Relaxed surfaces of MgAl2GeN4 (Pmn21)

Miller indices refer to the conventional cell with roughly a = 6.4 Å, b = 5.5 Å, c = 5.1 Å. A slab's termination, or an adsorbate's site, needn't be the most stable one. Unless it was free, the lattice is the bulk crystal's, which may come from another functional.

A (010) slab (8 Al, 4 Ge, 4 Mg and 16 N atoms), relaxed in r2SCAN+rVV10:
32
Lattice="5.07 0 0 0 6.3817 0 0 0 23.4786" pbc="T T F"
N 3.018 0 7.175
Mg 5.018 0 7.193
N 3.207 3.191 7.435
Ge 4.948 3.191 7.617
Al 2.567 1.515 8.044
Al 2.567 4.867 8.044
N 0.667 1.678 8.159
N 0.667 4.704 8.159
N 3.178 1.484 9.891
N 3.178 4.898 9.891
Al 5.052 1.576 9.967
Al 5.052 4.806 9.967
N 0.664 0 10.691
Ge 2.535 0 10.776
Mg 2.564 3.191 10.805
N 0.458 3.191 10.869
N 2.993 0 12.609
Mg 0.03 0 12.674
Ge 0 3.191 12.702
N 3.199 3.191 12.788
Al 2.517 1.615 13.512
Al 2.517 4.767 13.512
N 0.643 1.707 13.588
N 0.643 4.674 13.588
N 3.202 1.513 15.319
N 3.202 4.869 15.319
Al 0.032 1.676 15.434
Al 0.032 4.706 15.434
Ge 2.413 0 15.862
N 0.672 0 16.043
N 0.483 3.191 16.303
Mg 2.483 3.191 16.286

A (110) slab (12 Al, 6 Ge, 6 Mg and 24 N atoms), relaxed in r2SCAN+rVV10:
48
Lattice="5.07 0 0 0 8.3834 0 0 0 26.0393" pbc="T T F"
N 0.508 1.826 7.217
Mg 2.51 1.762 7.168
N 3.197 8.326 7.542
Al 4.953 0.208 7.71
N 0.658 4.747 8.297
Ge 0.026 3.033 8.496
Al 2.433 4.721 8.501
N 3.212 3.082 8.617
N 0.662 7.663 9.098
Ge 2.526 7.762 9.119
N 3.182 6.047 9.475
Al 5.063 5.967 9.527
N 0.648 2.502 10.203
Al 2.53 2.34 10.266
N 2.991 0.521 10.568
Mg 0.042 0.577 10.626
N 0.455 5.406 11.33
Mg 2.57 5.388 11.35
Al 0.002 3.563 11.601
N 3.181 3.445 11.656
Al 2.534 8.346 12.331
N 0.652 8.276 12.455
Ge 5.061 6.57 12.726
N 3.197 6.651 12.827
N 0.662 2.829 13.213
Ge 2.526 2.909 13.314
N 3.187 1.204 13.584
Al 5.069 1.134 13.709
Al 2.536 5.917 14.438
N 0.647 6.035 14.383
Mg 0.035 4.092 14.689
N 2.99 4.074 14.71
Mg 2.577 0.519 15.413
N 0.456 0.575 15.471
N 3.183 6.977 15.836
Al 5.065 7.14 15.773
Al 2.528 3.513 16.512
N 0.647 3.433 16.564
Ge 5.061 1.718 16.92
N 3.197 1.816 16.942
N 0.677 6.397 17.423
Al 4.968 4.759 17.538
Ge 2.561 6.447 17.543
N 3.193 4.733 17.743
Al 2.418 0.889 18.33
N 0.662 1.154 18.497
N 3.043 7.654 18.822
Mg 5.045 7.718 18.871

A (120) slab (20 Al, 10 Ge, 10 Mg and 40 N atoms), relaxed in r2SCAN+rVV10:
80
Lattice="5.07 0 0 0 13.8729 0 0 0 26.316" pbc="T T F"
N 3.213 1.197 7.252
Ge 4.962 1.314 7.447
N 0.654 2.923 7.371
Al 2.44 2.81 7.549
N 3.191 6.628 7.755
Al 4.949 6.83 7.992
N 0.515 8.513 8.047
Mg 2.533 8.518 7.98
N 3.021 12.013 8.333
Mg 5.041 11.999 8.367
N 0.661 0.11 8.522
Al 2.569 13.746 8.522
N 3.169 3.825 8.855
Al 5.049 3.767 8.949
N 0.658 5.49 9.011
Ge 2.527 5.593 9.072
Ge 0.009 9.198 9.676
N 3.212 9.236 9.799
Al 2.557 11.015 9.798
N 0.664 10.904 9.94
N 3.167 0.645 10.199
Al 5.051 0.748 10.252
N 0.442 2.618 10.434
Mg 2.569 2.594 10.466
N 2.987 6.2 10.81
Mg 0.037 6.244 10.891
Al 2.537 8.054 11.091
N 0.655 8.18 11.109
N 3.186 11.79 11.435
Al 5.066 11.686 11.501
N 0.662 13.463 11.534
Ge 2.533 13.497 11.632
Ge 5.056 3.315 12.145
N 3.194 3.364 12.247
Al 2.531 5.129 12.315
N 0.646 5.023 12.411
N 3.186 8.63 12.777
Al 0 8.766 12.752
N 0.461 10.597 13.018
Mg 2.569 10.585 12.953
N 2.996 0.341 13.298
Mg 0.034 0.353 13.363
N 0.651 2.307 13.539
Al 2.535 2.171 13.564
N 3.181 5.915 13.905
Al 5.066 5.808 14.001
N 0.659 7.573 14.069
Ge 2.521 7.623 14.171
Ge 5.068 11.313 14.683
N 3.197 11.347 14.782
Al 2.531 13.125 14.815
N 0.651 13.02 14.881
N 3.19 2.758 15.207
Al 0.002 2.883 15.225
Mg 2.572 4.693 15.425
N 0.452 4.737 15.506
Mg 0.034 8.344 15.85
N 2.977 8.319 15.882
Al 2.516 10.189 16.064
N 0.632 10.292 16.117
N 3.199 0.033 16.376
N 0.677 1.701 16.517
Al 0.022 13.795 16.518
Ge 2.544 1.739 16.64
Ge 5.062 5.345 17.244
N 3.193 5.447 17.305
Al 2.514 7.17 17.367
N 0.634 7.112 17.461
N 3.196 10.828 17.794
Al 0.034 11.064 17.794
Mg 2.506 12.811 17.949
N 0.486 12.798 17.983
N 3.05 2.424 18.269
Mg 5.068 2.419 18.336
Al 2.414 4.107 18.324
N 0.656 4.31 18.561
Al 4.975 8.127 18.767
N 3.189 8.014 18.945
Ge 2.428 9.623 18.869
N 0.678 9.74 19.064

A (210) slab (16 Al, 8 Ge, 8 Mg and 32 N atoms), relaxed in r2SCAN+rVV10:
64
Lattice="5.07 0 0 0 12.6074 0 0 0 23.6599" pbc="T T F"
N 0.683 2.487 7.136
Mg 2.522 5.491 7.295
N 0.514 5.553 7.347
N 0.642 11.677 7.255
N 0.65 8.63 7.38
Al 2.382 2.359 7.506
Ge 2.339 11.783 7.536
Al 2.415 8.656 7.558
Mg 0.015 0.84 8.003
N 3.198 10.251 7.998
Al 0.049 3.918 8.058
Al 0.007 10.19 8.108
N 3.035 0.726 8.161
N 3.223 3.823 8.232
Ge 0.036 7.071 8.153
N 3.217 7.192 8.253
N 0.673 3.766 9.921
N 0.656 7.171 9.939
Ge 2.522 3.876 9.982
Al 2.527 7.033 10.041
N 0.445 10.24 10.014
N 0.645 0.735 10.083
Al 2.522 0.776 10.054
Mg 2.561 10.205 10.072
N 3.194 2.345 10.79
Al 0.012 2.319 10.889
N 3.013 5.425 10.902
Mg 0.05 5.454 10.885
Al 5.068 8.61 10.901
Ge 5.063 11.826 10.903
N 3.183 8.512 11.01
N 3.194 11.909 10.988
N 0.659 8.46 12.672
N 0.648 11.857 12.65
N 0.478 2.337 12.758
Mg 2.585 2.308 12.775
Al 2.547 5.443 12.771
Ge 2.528 8.544 12.757
Al 2.533 11.759 12.759
N 0.659 5.417 12.87
Al 5.062 0.729 13.619
N 3.18 7.026 13.577
Al 5.057 6.986 13.605
N 2.98 10.129 13.646
Mg 0.026 10.164 13.588
N 3.191 0.591 13.721
Ge 5.057 3.886 13.678
N 3.208 3.996 13.739
N 0.682 0.57 15.406
N 0.688 3.939 15.428
Ge 2.571 0.691 15.507
N 0.5 7.036 15.499
Al 2.584 3.844 15.601
Al 2.542 10.179 15.552
Mg 2.55 6.922 15.657
N 0.663 10.118 15.662
Ge 4.874 8.586 16.124
Al 4.95 11.713 16.102
Al 4.917 5.403 16.154
N 3.049 2.209 16.313
N 3.185 11.739 16.28
Mg 5.057 2.271 16.365
N 3.177 8.692 16.405
N 3.218 5.275 16.524

A (230) slab (28 Al, 14 Ge, 14 Mg and 56 N atoms), relaxed in r2SCAN+rVV10:
112
Lattice="5.07 0 0 0 22.0171 0 0 0 25.3657" pbc="T T F"
N 3.186 0.41 7.189
N 0.502 2.323 7.233
Mg 2.503 2.278 7.172
N 0.649 18.774 7.247
N 3.211 17.044 7.3
Al 4.94 0.652 7.409
Al 2.434 18.67 7.438
Ge 4.959 17.177 7.481
N 3.164 19.813 8.637
N 0.652 21.484 8.592
Ge 2.518 21.579 8.633
Ge 0.024 3.275 8.719
N 3.028 14.137 8.703
Mg 5.045 14.106 8.736
Al 2.57 15.87 8.715
N 0.663 16.11 8.686
Al 5.044 19.766 8.73
N 3.208 3.293 8.844
N 0.662 4.984 8.836
N 3.204 8.688 8.76
N 0.52 10.605 8.813
Mg 2.539 10.584 8.753
Al 2.438 4.94 9.026
Al 4.962 8.92 8.973
N 0.669 7.72 10.149
N 3.188 6.059 10.221
Ge 2.535 7.832 10.201
N 2.983 0.399 10.272
Al 2.525 2.258 10.321
N 0.643 2.416 10.293
Al 5.068 5.982 10.264
Al 2.561 13.294 10.266
N 3.169 16.832 10.298
Al 5.05 16.925 10.332
N 0.442 18.809 10.337
Mg 0.036 0.459 10.351
Ge 0.017 11.475 10.353
N 0.67 13.21 10.419
Mg 2.564 18.781 10.374
N 3.218 11.536 10.456
N 0.67 15.927 11.73
N 2.999 8.644 11.845
N 3.193 14.26 11.806
Ge 2.539 15.966 11.837
N 3.178 3.073 11.899
Al 0.001 3.213 11.862
N 0.456 5.06 11.933
Mg 2.575 5.065 11.935
Mg 0.045 8.698 11.918
Al 2.547 10.516 11.891
N 0.666 10.648 11.894
Al 0.003 14.145 11.892
Al 2.529 21.525 11.896
Ge 5.054 19.696 11.951
N 0.644 21.427 12.002
N 3.19 19.765 12.056
N 0.655 2.163 13.31
N 3.179 0.5 13.364
Ge 2.519 2.231 13.415
Mg 2.58 13.23 13.447
Mg 0.04 16.862 13.431
N 2.991 16.867 13.432
Al 5.064 0.402 13.47
Ge 0.004 5.961 13.528
Al 2.538 7.782 13.474
N 3.201 11.279 13.472
Al 0.012 11.411 13.474
N 0.464 13.283 13.521
Al 2.536 18.715 13.504
N 0.643 18.854 13.467
N 3.205 6 13.636
N 0.658 7.667 13.559
N 3.205 8.717 14.947
N 0.683 10.391 14.91
Mg 0.029 3.147 14.992
N 2.977 3.118 15.028
Al 2.515 5.003 15.034
Ge 2.552 10.452 15.012
Al 5.06 19.67 15.045
Mg 2.571 21.468 15.014
N 0.634 5.095 15.068
Al 0.026 8.633 15.1
N 0.653 15.868 15.145
Al 2.533 15.945 15.101
N 3.178 19.511 15.073
N 0.448 21.528 15.094
Ge 0 14.095 15.165
N 3.204 14.207 15.217
Al 4.973 16.987 16.34
Al 2.427 13.008 16.393
N 3.197 16.943 16.53
N 0.673 18.634 16.522
Al 2.509 2.161 16.635
Mg 2.51 7.822 16.629
Mg 0.004 11.343 16.613
N 3.055 11.322 16.552
N 0.669 13.239 16.606
Ge 2.559 18.652 16.647
Ge 5.053 0.349 16.733
N 0.629 2.114 16.729
N 3.198 5.817 16.68
Al 0.035 6.057 16.651
N 0.493 7.79 16.663
N 3.187 0.443 16.774
Al 4.969 3.257 17.928
Ge 2.424 4.75 17.884
Al 2.405 21.275 17.957
N 3.184 3.153 18.119
N 0.676 4.883 18.066
N 3.037 19.604 18.132
Mg 5.038 19.649 18.193
N 0.651 21.517 18.176

A (100) slab (8 Al, 4 Ge, 4 Mg and 16 N atoms), relaxed in r2SCAN+rVV10 with the first 16 atoms held:
32
Lattice="5.07 0 0 0 5.4364 0 0 0 25.6058" pbc="T T F"
N 0.642 1.857 10.351
Al 2.527 1.818 10.474
Al 5.061 3.619 10.463
N 3.177 3.58 10.587
Mg 0.03 0.902 12.064
N 2.989 0.857 12.064
N 0.653 4.365 12.064
Ge 2.518 4.481 12.064
N 3.177 3.58 13.542
Al 2.527 1.818 13.654
Al 5.061 3.619 13.665
N 0.642 1.857 13.777
Ge 5.053 0.956 15.255
N 3.188 1.071 15.255
Mg 2.565 4.534 15.255
N 0.454 4.579 15.255
N 3.207 3.599 7.12
N 0.682 1.852 7.391
Al 2.473 2.033 7.474
Al 4.935 3.487 7.463
Ge 5.069 0.946 8.846
Mg 2.573 4.559 8.792
N 3.205 1.063 8.879
N 0.47 4.579 8.87
N 0.645 1.856 16.748
Al 2.527 1.816 16.882
Al 0.011 3.616 16.871
N 3.204 3.558 17.003
Ge 2.393 4.675 18.187
N 3.044 0.87 18.405
N 0.669 4.411 18.406
Mg 5.057 0.878 18.455

A (010) slab (12 Al, 6 Ge, 6 Mg and 24 N atoms), relaxed in r2SCAN+rVV10 with the first 22 atoms held:
48
Lattice="5.07 0 0 0 6.3817 0 0 0 28.9151" pbc="T T F"
Ge 2.518 0 10.784
Mg 2.565 3.191 10.837
N 0.454 3.191 10.882
Mg 0.03 0 12.641
N 2.989 0 12.596
Ge 5.053 3.191 12.695
N 3.188 3.191 12.81
Al 2.527 1.59 13.557
N 0.642 1.713 13.596
N 0.642 4.668 13.596
Al 2.527 4.792 13.557
N 3.177 1.478 15.319
N 3.177 4.904 15.319
Al 5.061 1.601 15.358
Al 5.061 4.781 15.358
N 0.653 0 16.105
Ge 2.518 0 16.22
N 0.454 3.191 16.319
Mg 2.565 3.191 16.274
N 2.989 0 18.033
Mg 0.03 0 18.078
Ge 5.053 3.191 18.131
N 3.006 0 7.184
Mg 5.006 0 7.197
N 3.195 3.191 7.435
Ge 4.935 3.191 7.612
Al 2.555 1.517 8.052
Al 2.555 4.865 8.052
N 0.654 1.68 8.161
N 0.654 4.702 8.161
N 3.164 1.487 9.897
N 3.164 4.895 9.897
Al 5.039 1.579 9.964
Al 5.039 4.803 9.964
N 0.652 0 10.682
N 3.186 3.191 18.234
Al 2.504 1.612 18.951
N 0.629 1.704 19.018
N 0.629 4.678 19.018
Al 2.504 4.77 18.951
N 3.189 1.511 20.754
N 3.189 4.871 20.754
Al 0.02 1.674 20.863
Al 0.02 4.708 20.863
Ge 2.4 0 21.303
N 0.66 0 21.48
N 0.471 3.191 21.731
Mg 2.472 3.191 21.718
